Relaxed surfaces of Hf2TaAl (Cmcm)

Miller indices refer to the conventional cell with roughly a = 6.4 Å, b = 9.9 Å, c = 4.9 Å. A slab's termination, or an adsorbate's site, needn't be the most stable one. Unless it was free, the lattice is the bulk crystal's, which may come from another functional.

A (110) slab (6 Al, 12 Hf and 6 Ta atoms), relaxed in r2SCAN:
24
Lattice="4.879 0 0 0 5.8915 0 0 0 29.5852" pbc="T T F"
Hf 1.22 1.773 7.498
Al 1.22 4.776 7.735
Hf 3.659 3.515 8.5
Ta 3.659 0.664 8.738
Ta 1.22 2.901 10.111
Hf 1.22 0.04 10.287
Al 3.659 4.522 11.195
Hf 3.659 1.661 11.406
Hf 1.22 4.246 12.822
Al 1.22 1.382 13.007
Hf 3.659 0.016 13.919
Ta 3.659 3.008 14.041
Ta 1.22 5.342 15.544
Hf 1.22 2.443 15.666
Al 3.659 1.078 16.579
Hf 3.659 4.105 16.764
Hf 1.22 0.798 18.179
Al 1.22 3.829 18.39
Hf 3.659 2.419 19.298
Ta 3.659 5.45 19.474
Ta 1.22 1.795 20.847
Hf 1.22 4.836 21.085
Al 3.659 3.575 21.851
Hf 3.659 0.686 22.087

A (001) slab (6 Al, 12 Hf and 6 Ta atoms), relaxed in r2SCAN:
24
Lattice="5.8915 0 0 -2.4592 5.3537 0 0 0 27.1976" pbc="T T F"
Hf 1.56 0.849 7.499
Al 4.457 0.92 7.504
Hf 3.312 3.582 7.499
Ta 0.341 3.558 7.689
Hf -0.063 1.858 9.938
Ta 2.846 1.952 9.877
Al -1.155 4.517 9.913
Hf 1.718 4.636 9.938
Hf 1.656 0.752 12.373
Al 4.517 0.881 12.39
Ta 0.509 3.451 12.421
Hf 3.44 3.535 12.373
Hf -0.008 1.819 14.825
Ta 2.923 1.903 14.776
Al -1.085 4.473 14.807
Hf 1.777 4.602 14.825
Hf 1.715 0.718 17.26
Al 4.587 0.836 17.285
Ta 0.586 3.401 17.321
Hf 3.496 3.496 17.26
Ta 3.091 1.795 19.508
Hf 0.121 1.772 19.699
Al -1.025 4.434 19.694
Hf 1.873 4.505 19.699

A (010) slab (6 Al, 12 Hf and 6 Ta atoms), relaxed in r2SCAN:
24
Lattice="4.879 0 0 0 6.3594 0 0 0 28.1771" pbc="T T F"
Al 3.659 0 7.524
Ta 3.659 3.18 7.973
Hf 1.22 1.536 8.109
Hf 1.22 4.824 8.109
Hf 3.659 1.503 10.186
Hf 3.659 4.856 10.186
Ta 1.22 3.18 10.518
Al 1.22 0 10.721
Al 3.659 3.18 12.489
Ta 3.659 0 12.744
Hf 1.22 1.669 13.079
Hf 1.22 4.691 13.079
Hf 3.659 1.669 15.098
Hf 3.659 4.691 15.098
Ta 1.22 0 15.434
Al 1.22 3.18 15.689
Al 3.659 0 17.456
Ta 3.659 3.18 17.659
Hf 1.22 1.503 17.991
Hf 1.22 4.856 17.991
Hf 3.659 1.536 20.068
Hf 3.659 4.824 20.068
Ta 1.22 3.18 20.204
Al 1.22 0 20.653

A (221) slab (10 Al, 20 Hf and 10 Ta atoms), relaxed in r2SCAN:
40
Lattice="5.8915 0 0 2.4592 11.1302 0 0 0 24.7553" pbc="T T F"
Hf 2.611 4.812 7.529
Hf 6.739 10.391 7.577
Al 3.875 10.589 7.579
Hf 4.177 7.603 7.73
Ta 5.466 4.905 7.806
Hf 5.832 1.955 7.857
Al 7.103 7.398 7.895
Ta 2.995 1.86 7.983
Al 1.369 3.677 9.84
Hf 2.417 9.197 9.818
Ta 5.343 9.214 9.825
Hf 4.255 3.565 10.009
Ta 3.019 6.253 10.026
Al 4.501 0.647 10.166
Hf 1.614 0.774 10.161
Hf 5.903 6.237 10.225
Al 7.253 7.907 12.173
Ta 2.906 2.302 12.317
Hf 5.879 2.335 12.254
Hf 4.201 7.826 12.287
Ta 2.986 10.531 12.438
Hf 1.69 5.007 12.468
Hf 5.904 10.498 12.501
Al 4.53 4.926 12.582
Hf 5.88 6.595 14.53
Hf 1.818 0.928 14.594
Al 4.822 1.055 14.59
Ta 2.873 6.58 14.729
Hf 7.528 9.267 14.746
Hf 3.475 3.635 14.937
Ta 6.44 3.618 14.93
Al 4.522 9.156 14.915
Ta 2.896 10.973 16.772
Al 4.68 5.435 16.86
Ta 6.317 7.928 16.949
Hf 5.951 10.878 16.898
Hf 1.715 5.229 17.025
Al 2.017 2.244 17.176
Hf 5.044 2.442 17.178
Hf 3.28 8.021 17.226

A (041) slab (10 Al, 20 Hf and 10 Ta atoms), relaxed in r2SCAN:
40
Lattice="6.3594 0 0 -3.1797 10.9462 0 0 0 24.665" pbc="T T F"
Hf 1.646 3.87 7.664
Hf 4.714 3.87 7.664
Ta 3.18 9.222 7.722
Al 0 9.273 7.722
Al 3.18 6.297 8.062
Hf 1.566 0.674 8.227
Hf 4.794 0.674 8.227
Ta 0 6.181 8.375
Ta 0 2.719 9.681
Al 3.18 2.566 9.825
Hf -1.659 8.128 9.773
Hf 1.659 8.128 9.773
Al 3.18 10.564 10.341
Hf 1.672 5.039 10.461
Hf 4.687 5.039 10.461
Ta 0 10.527 10.523
Ta 0 7.01 11.902
Hf 1.537 1.543 11.967
Hf 4.822 1.543 11.967
Al 3.18 6.947 12.11
Al 0 3.999 12.555
Hf -1.642 9.403 12.698
Hf 1.642 9.403 12.698
Ta 3.18 3.936 12.763
Ta 3.18 0.42 14.142
Hf -1.507 5.907 14.204
Hf 1.507 5.907 14.204
Al 0 0.383 14.324
Al 0 8.38 14.84
Hf 1.521 2.818 14.892
Hf 4.839 2.818 14.892
Ta 3.18 8.227 14.984
Ta 3.18 4.765 16.29
Hf -1.614 10.272 16.439
Hf 1.614 10.272 16.439
Al 0 4.649 16.603
Ta 0 1.725 16.943
Al 3.18 1.673 16.943
Hf -1.534 7.076 17.001
Hf 1.534 7.076 17.001
